Relaxed structures from a DFT study of the reaction SiH3Br* → SiH3* + Br* on Si-terminated C54-TiSi2(111) precovered with 17.6 Si per nm²

They can include metastable forms and reference structures, such as a clean host or a free molecule. Learned potentials proposed many of the starting structures, and made any amorphous part.

A slab (Si72Ti24), relaxed in rev-vdW-DF2 with the first 30 atoms held:
96
Lattice="11.8869 0 0 -3.2621 11.4608 0 0 0 27.5" pbc="T T F"
Si 0.07 2.651 6
Si 6.014 2.651 6
Si 2.945 6.471 6
Si 8.889 6.471 6
Si -0.123 10.292 6
Si 5.82 10.292 6
Si 3.042 1.896 6.934
Si 8.986 1.896 6.934
Si -0.026 5.716 6.934
Si 5.917 5.716 6.934
Si 2.849 9.536 6.934
Si 8.792 9.536 6.934
Ti 5.072 0.384 7.256
Ti 11.016 0.384 7.256
Ti 2.004 4.204 7.256
Ti 7.947 4.204 7.256
Ti -1.065 8.024 7.256
Ti 4.879 8.024 7.256
Ti -0.968 3.448 8.19
Ti 4.975 3.448 8.19
Ti 1.907 7.269 8.19
Ti 7.85 7.269 8.19
Ti -1.162 11.089 8.19
Ti 4.782 11.089 8.19
Si 1.062 1.936 8.512
Si 7.005 1.936 8.512
Si 3.937 5.757 8.512
Si 9.88 5.757 8.512
Si 0.868 9.577 8.512
Si 6.812 9.577 8.512
Si 3.997 1.205 9.41
Si 9.949 1.2 9.43
Si 0.951 5.046 9.425
Si 6.858 5.027 9.428
Si -2.125 8.831 9.409
Si 3.793 8.855 9.429
Si 2.89 3.457 9.678
Si 8.837 3.47 9.719
Si -0.15 7.276 9.704
Si 5.747 7.292 9.706
Si 2.709 11.122 9.718
Si 8.655 11.069 9.686
Si 0.006 2.695 10.642
Si 5.944 2.7 10.649
Si 2.88 6.533 10.599
Si 8.811 6.503 10.595
Si -0.227 10.298 10.618
Si 5.689 10.302 10.677
Ti 7.735 8.773 10.949
Ti 2.013 1.128 11.008
Ti -1.047 4.981 11.011
Ti 7.951 1.172 11.061
Ti 4.879 4.991 11.059
Ti 1.791 8.839 11.055
Ti 4.876 0.402 11.929
Ti 10.951 0.377 11.938
Ti 1.917 4.228 11.934
Ti -1.144 8.013 11.934
Si 3.904 2.728 12.037
Si 9.889 2.706 12.059
Ti 7.834 4.171 12.053
Si 6.838 6.566 12.065
Ti 4.779 8.006 12.051
Si -2.229 10.266 12.083
Si 0.969 6.593 12.165
Si 3.683 10.394 12.194
Si 0.901 2.004 13.016
Si 9.661 5.844 13.036
Si 6.759 9.678 13.058
Si 6.808 1.849 13.207
Si 3.478 5.924 13.184
Si 0.553 9.669 13.231
Si 8.859 0.426 13.414
Si 8.661 8.131 13.357
Si 2.622 8.22 13.413
Si 5.653 4.264 13.456
Si -0.072 4.866 13.499
Si 2.632 0.32 13.576
Si 4.338 1.766 14.393
Si 9.405 3.507 14.36
Si 3.004 3.745 14.424
Si 7.58 5.919 14.401
Si -2.924 11.016 14.353
Si 10.789 1.492 14.488
Si -0.377 7.088 14.453
Si 5.354 6.781 14.565
Si 3.836 10.538 14.624
Si 0.738 3.281 15.015
Si 5.659 9.02 15.046
Si 7.169 3.408 15.122
Si 1.807 7.1 15.439
Si 1.777 9.467 15.375
Si 9.817 5.615 15.545
Si 8.098 9.058 15.485
Si 6.315 1.204 15.593
Si 3.67 5.601 15.829
